Relaxed point defects in Sr2GeO4 (I4/mmm)

Each is one defect in a periodic cell, named by the atoms that it adds and removes. Nearby atoms may have rearranged, and its site needn't be the most stable one. Unless it was free, the lattice is the bulk crystal's, which may come from another functional.

Na in place of one Sr atom (Ge9NaO36Sr17, charge +1), loosely relaxed in r2SCAN:
63
Lattice="-5.7525 -5.7525 -6.1735 -5.7525 5.7525 -6.1735 5.7525 -5.7525 -6.1735" pbc="T T T"
O -3.724 -7.701 -14.262
O -3.826 -3.823 -14.298
O -7.702 -3.722 -14.26
Sr -1.933 -9.545 -14.166
Sr -1.923 -5.759 -14.17
Sr -9.545 -1.932 -14.166
Sr -5.76 -1.92 -14.171
Sr -1.936 -1.933 -14.18
Na -5.557 -5.555 -13.839
Ge -3.815 -7.645 -12.387
O -3.785 -5.744 -12.358
Ge -7.646 -3.812 -12.385
O -5.746 -3.784 -12.356
Ge -3.84 -3.838 -12.413
O -1.897 -3.844 -12.435
O -3.846 -1.896 -12.433
O -1.87 -7.675 -12.329
O -7.675 -1.869 -12.328
O 0.008 -1.822 -12.268
O -1.826 0.009 -12.268
O 0.014 -9.677 -12.186
O -9.676 0.017 -12.19
Sr -5.721 -5.719 -10.65
Sr -2.025 -2.025 -10.709
Sr -1.901 -5.746 -10.592
Sr -5.746 -1.9 -10.591
O -3.819 -7.668 -10.479
O 0.068 -7.625 -10.478
O -0.003 -3.87 -10.506
O -7.673 -3.815 -10.478
O -3.819 -3.82 -10.498
O -3.875 -0.001 -10.505
O -7.627 0.071 -10.478
O -1.049 -1.025 -8.853
O -5.712 -5.71 -8.231
O -2.041 -5.732 -8.075
O 2.017 -5.715 -8.098
O -5.733 -2.039 -8.074
O -1.973 -1.973 -8.142
O -5.717 2.02 -8.098
Sr -3.829 -3.826 -8.014
Sr 0.026 -3.717 -8.022
Sr -3.713 0.027 -8.024
Ge -5.745 -5.742 -6.441
O -0.003 -5.708 -6.291
O -5.71 0 -6.292
Ge -1.9 -5.722 -6.193
Ge 1.9 -5.727 -6.22
O -1.922 -3.786 -6.241
O 1.941 -3.826 -6.188
Ge -5.724 -1.897 -6.193
O -3.789 -1.921 -6.239
O 0.005 -1.918 -6.205
O -1.92 0.006 -6.202
Ge -5.729 1.9 -6.221
O -3.828 1.944 -6.188
Ge -1.87 -1.868 -6.124
Sr 0.033 -3.823 -4.414
Sr 3.783 -3.8 -4.377
Sr -3.748 -3.747 -4.393
Sr -3.825 0.033 -4.413
Sr -3.802 3.787 -4.379
O -1.906 -1.905 -4.263

Na in place of one Sr atom (Ge9NaO36Sr17, charge +3, atomic moments summing to 1.7 μB), loosely relaxed in r2SCAN:
63
Lattice="-5.7525 -5.7525 -6.1735 -5.7525 5.7525 -6.1735 5.7525 -5.7525 -6.1735" pbc="T T T"
O -3.852 -3.845 -14.252
Sr -1.951 -5.766 -14.152
Sr -5.773 -1.952 -14.15
Sr -1.949 -1.952 -14.129
Na -5.611 -5.599 -13.746
Ge -3.834 -7.661 -12.356
Ge -3.863 -3.861 -12.387
O -1.911 -3.871 -12.408
Ge -7.662 -3.83 -12.354
O -3.875 -1.909 -12.408
O -1.897 -7.694 -12.311
O -3.808 -5.772 -12.324
O -5.775 -3.805 -12.32
O -7.694 -1.896 -12.31
O -0.005 -1.85 -12.305
O -1.855 -0.005 -12.305
O -0.002 -9.692 -12.218
O -9.69 0.002 -12.221
Sr -2.021 -2.023 -10.769
Sr -1.908 -5.76 -10.569
Sr -5.734 -5.728 -10.618
Sr -5.764 -1.909 -10.568
O 0.093 -7.678 -10.489
O -3.828 -3.825 -10.482
O -0.012 -3.844 -10.482
O -3.847 -0.012 -10.485
O -7.681 0.098 -10.491
O -0.503 -0.504 -9.564
O -1.214 -1.216 -8.657
O -5.73 -5.728 -8.235
O -2.017 -5.753 -8.061
O 1.948 -5.713 -8.065
O -5.756 -2.015 -8.061
O -5.713 1.95 -8.068
Sr -3.884 -3.882 -7.982
Sr 0.056 -3.815 -7.977
Sr 3.814 -3.825 -7.971
O 1.969 -1.986 -8.047
Sr -3.817 0.057 -7.976
O -1.987 1.969 -8.049
Sr -3.826 3.815 -7.97
O -1.918 -3.726 -6.35
O -3.734 -1.918 -6.344
Ge -1.916 -5.755 -6.191
Ge 1.879 -5.757 -6.194
O -0.024 -5.731 -6.226
O 1.922 -3.842 -6.162
Ge -5.755 -1.913 -6.19
O -0.049 -1.932 -6.182
O -1.937 -0.051 -6.183
O -5.735 -0.021 -6.226
Ge -5.761 1.879 -6.195
O -3.844 1.924 -6.163
Ge -1.896 -1.893 -5.937
Sr 0.015 -3.857 -4.38
Sr -3.808 -3.805 -4.366
Sr 3.8 -3.847 -4.369
Sr -3.86 0.018 -4.382
Sr -3.848 3.801 -4.369
O 1.905 -1.952 -4.298
O -1.956 1.905 -4.295
O -1.961 -1.96 -4.143
Ge -0.016 -0.014 -0.269

Na in place of one Sr atom (Ge9NaO36Sr17, atomic moments summing to 0.7 μB), loosely relaxed in r2SCAN:
63
Lattice="-5.7525 -5.7525 -6.1735 -5.7525 5.7525 -6.1735 5.7525 -5.7525 -6.1735" pbc="T T T"
O -3.728 -7.697 -14.27
O -3.826 -3.824 -14.305
O -7.699 -3.724 -14.268
Sr -1.918 -9.553 -14.153
Sr -1.917 -5.761 -14.175
Sr -9.555 -1.916 -14.153
Sr -5.762 -1.916 -14.176
Sr -1.917 -1.916 -14.163
Na -5.556 -5.556 -13.858
Ge -3.819 -7.641 -12.388
O -3.799 -5.743 -12.354
O -1.908 -3.857 -12.435
Ge -7.642 -3.817 -12.387
O -5.745 -3.797 -12.353
Ge -3.843 -3.842 -12.415
O -3.859 -1.907 -12.434
O 0.02 -9.57 -12.27
O -1.885 -7.66 -12.331
O -7.659 -1.883 -12.33
O 0.009 -1.92 -12.331
O -9.572 0.022 -12.268
O -1.922 0.011 -12.327
Sr -2.011 -2.012 -10.723
Sr -5.721 -5.719 -10.609
Sr -1.895 -5.746 -10.593
Sr -5.747 -1.894 -10.592
O -3.824 -7.66 -10.47
O 0.063 -7.607 -10.47
O -0.003 -3.887 -10.499
O -7.662 -3.822 -10.47
O -3.822 -3.822 -10.49
O -3.895 -0.001 -10.499
O -7.607 0.066 -10.47
O -1.065 -1.028 -8.857
O -5.723 -5.72 -8.11
O -1.98 -5.727 -8.104
O 1.965 -5.714 -8.123
O -5.729 -1.977 -8.103
O -1.988 -1.988 -8.132
O -5.714 1.966 -8.122
Sr -3.849 -3.846 -7.989
Sr 0.024 -3.719 -8.025
Sr -3.715 0.025 -8.027
Ge -5.746 -5.744 -6.255
O -0.001 -5.709 -6.284
O -5.711 0.001 -6.281
Ge -1.896 -5.724 -6.202
Ge 1.9 -5.725 -6.228
O -1.908 -3.777 -6.229
O 1.93 -3.813 -6.189
Ge -5.726 -1.894 -6.202
O -3.78 -1.907 -6.227
O 0.005 -1.907 -6.201
O -1.907 0.007 -6.197
Ge -5.726 1.902 -6.229
O -3.814 1.932 -6.188
Ge -1.868 -1.866 -6.116
Sr -3.773 -3.772 -4.409
Sr 0.037 -3.83 -4.415
Sr 3.805 -3.819 -4.391
Sr -3.832 0.039 -4.416
Sr -3.819 3.806 -4.392
O -1.901 -1.901 -4.249

Na in place of one Sr atom (Ge9NaO36Sr17, charge +2, atomic moments summing to 0.9 μB), loosely relaxed in r2SCAN:
63
Lattice="-5.7525 -5.7525 -6.1735 -5.7525 5.7525 -6.1735 5.7525 -5.7525 -6.1735" pbc="T T T"
O -3.786 -7.678 -14.271
O -7.683 -3.785 -14.268
O -3.829 -3.829 -14.291
Sr -1.925 -9.547 -14.158
Sr -1.934 -5.741 -14.165
Sr -9.548 -1.924 -14.157
Sr -5.742 -1.934 -14.165
Sr -1.927 -1.926 -14.152
Na -5.519 -5.527 -13.812
O -1.884 -7.668 -12.357
Ge -3.83 -7.635 -12.384
Ge -7.637 -3.831 -12.38
Ge -3.838 -3.837 -12.402
O -1.891 -3.837 -12.419
O -7.668 -1.886 -12.358
O -3.837 -1.891 -12.418
O -3.781 -5.739 -12.346
O -5.74 -3.783 -12.347
O 0.02 -1.808 -12.258
O -1.813 0.021 -12.261
O 0.02 -9.671 -12.215
O -9.668 0.023 -12.222
Sr -2.024 -2.023 -10.742
Sr -1.978 -9.52 -10.57
Sr -5.713 -5.713 -10.649
Sr -1.905 -5.742 -10.585
Sr -9.518 -1.976 -10.573
Sr -5.74 -1.902 -10.587
O -3.827 -7.666 -10.482
O 0.076 -7.65 -10.492
O -7.666 -3.824 -10.48
O -3.808 -3.806 -10.488
O 0 -3.829 -10.484
O -3.835 0.004 -10.486
O -7.651 0.077 -10.497
O -1.068 -1.009 -8.79
O -5.72 -5.718 -8.243
O -1.916 -1.901 -8.193
O -2 -5.722 -8.074
O 1.998 -5.713 -8.084
O -5.722 -1.997 -8.072
O -5.713 2 -8.082
Sr -3.851 -3.848 -7.999
Sr 0.075 -3.808 -7.992
Sr -3.811 0.077 -7.992
Ge -5.739 -5.738 -6.45
O -1.904 -3.756 -6.28
O -3.76 -1.905 -6.275
Ge -1.887 -5.734 -6.202
O 0.004 -5.721 -6.247
Ge 1.904 -5.728 -6.203
O 1.936 -3.822 -6.19
Ge -5.735 -1.885 -6.198
O -0.013 -1.911 -6.215
O -5.723 0.005 -6.243
O -1.92 -0.01 -6.207
Ge -5.729 1.904 -6.201
O -3.825 1.938 -6.188
Ge -1.867 -1.864 -6.046
Sr 0.034 -3.82 -4.405
Sr -3.746 -3.746 -4.4
Sr -3.823 0.036 -4.403
O -1.911 -1.912 -4.213

Na in place of one Sr atom (Ge24NaO96Sr47, charge -1), relaxed in r2SCAN:
168
Lattice="-11.5051 7.67 0 -11.5051 -7.67 0 0 7.67 12.3471" pbc="T T T"
Ge -15.337 -3.837 0.002
O -13.422 -3.834 0.001
O -9.588 -3.834 0.001
Ge -7.673 -3.837 0.002
O -19.176 -1.918 0.002
O -3.834 -1.918 0.002
Ge -19.177 0 -0.001
O -17.257 0 0
O -5.753 0 0
Ge -3.833 0 -0.001
O -19.176 1.918 0.002
O -3.834 1.918 0.002
Ge -15.337 3.837 0.002
O -13.422 3.834 0.001
O -9.588 3.834 0.001
Ge -7.673 3.837 0.002
Ge -11.505 7.67 0.003
Sr -17.262 -1.92 1.786
Sr -13.423 -1.922 1.786
Sr -9.587 -1.922 1.786
Sr -5.748 -1.92 1.786
Sr -21.121 1.889 1.812
Sr -17.262 1.919 1.787
Sr -13.423 1.922 1.785
Sr -9.587 1.922 1.785
Sr -5.748 1.919 1.787
Sr -1.89 1.89 1.811
Sr -13.394 5.78 1.812
Sr -9.616 5.78 1.812
O -15.344 -3.83 1.904
O -11.505 -3.833 1.902
O -7.667 -3.83 1.904
O -19.175 0 1.903
O -15.34 0 1.903
O -11.505 -0.001 1.901
O -7.67 0 1.903
O -3.835 0 1.903
O -15.344 3.83 1.903
O -11.505 3.834 1.902
O -7.667 3.83 1.903
O -11.505 7.669 1.887
O -13.424 -1.915 4.265
O -9.586 -1.915 4.265
O -17.257 1.916 4.266
O -13.424 1.914 4.264
O -9.585 1.913 4.264
O -5.753 1.916 4.266
O -21.046 1.965 4.264
O -1.964 1.965 4.264
O -13.469 5.704 4.264
O -9.54 5.703 4.264
O -17.258 5.753 4.265
O -5.752 5.753 4.266
Sr -11.505 -3.868 4.388
Sr -15.344 0 4.39
Sr -11.505 0 4.388
Sr -7.666 0 4.39
Sr -19.179 3.83 4.392
Sr -15.336 3.84 4.392
Sr -7.674 3.84 4.392
Sr -3.831 3.83 4.392
Sr -11.505 3.867 4.388
Sr -15.307 7.67 4.389
Na -11.508 7.67 4.42
Sr -7.704 7.67 4.389
Ge -13.405 5.769 6.146
Ge -9.605 5.769 6.145
Ge -13.405 9.57 6.145
Ge -9.605 9.57 6.145
Ge -13.421 -1.921 6.172
O -11.505 -1.915 6.17
Ge -9.589 -1.921 6.172
O -13.422 0 6.171
O -9.588 0 6.171
O -5.752 0 6.173
O -19.171 1.918 6.184
Ge -17.263 1.916 6.173
O -15.342 1.914 6.173
Ge -13.421 1.92 6.172
O -11.505 1.915 6.169
Ge -9.589 1.92 6.172
O -7.668 1.914 6.173
Ge -5.747 1.916 6.173
O -3.839 1.918 6.184
O -21.091 3.842 6.184
O -17.258 3.835 6.174
O -13.424 3.828 6.184
O -9.586 3.828 6.184
O -5.752 3.835 6.174
O -1.919 3.842 6.184
O -11.505 5.733 6.165
O -19.173 5.755 6.173
Ge -17.253 5.753 6.173
O -15.345 5.751 6.184
O -7.665 5.751 6.184
Ge -5.758 5.753 6.173
O -3.837 5.755 6.173
O -13.438 7.669 6.163
O -9.572 7.669 6.164
O -5.753 7.67 6.173
O -11.505 9.605 6.164
Sr -19.181 3.828 7.949
Sr -15.334 3.841 7.949
Sr -11.505 3.843 7.947
Sr -7.676 3.841 7.949
Sr -3.829 3.828 7.949
Sr -15.329 7.67 7.947
Sr -11.505 7.669 7.904
Sr -7.681 7.67 7.947
Sr -11.505 11.496 7.947
Sr -15.34 0 7.954
Sr -11.505 -0.001 7.956
Sr -7.67 0 7.954
O -17.251 1.918 8.083
O -13.422 1.909 8.082
O -9.588 1.909 8.082
O -5.759 1.918 8.083
O -21.093 5.76 8.082
O -17.264 5.752 8.083
O -13.417 5.757 8.068
O -9.593 5.757 8.068
O -5.746 5.752 8.083
O -1.917 5.76 8.082
O -13.416 9.582 8.067
O -9.594 9.582 8.067
O -11.505 0 10.442
O -15.337 3.836 10.441
O -11.505 3.841 10.438
O -7.673 3.836 10.441
O -19.168 7.67 10.44
O -15.34 7.67 10.44
O -11.505 7.67 10.435
O -7.67 7.67 10.44
O -3.842 7.67 10.44
O -15.337 11.505 10.441
O -11.505 11.498 10.438
O -7.673 11.505 10.441
Sr -13.423 1.918 10.564
Sr -9.587 1.918 10.564
Sr -21.092 5.752 10.564
Sr -17.258 5.751 10.561
Sr -13.419 5.756 10.553
Sr -9.591 5.756 10.553
Sr -5.752 5.751 10.561
Sr -1.918 5.752 10.564
Sr -17.258 9.589 10.561
Sr -13.419 9.584 10.553
Sr -9.591 9.584 10.553
Sr -5.752 9.589 10.561
O -11.505 1.923 12.337
O -17.258 3.835 12.343
Ge -11.505 3.834 12.345
O -5.753 3.835 12.343
O -15.339 5.753 12.345
O -11.505 5.754 12.344
O -7.671 5.753 12.345
O -21.088 7.67 12.336
Ge -15.34 7.67 12.345
O -13.422 7.67 12.345
Ge -11.505 7.67 12.342
O -9.587 7.67 12.345
Ge -7.67 7.67 12.345
O -1.922 7.67 12.336
O -15.339 9.587 12.344
O -11.505 9.586 12.345
O -7.671 9.587 12.344
Ge -11.505 11.506 12.345
O -11.505 13.417 12.335
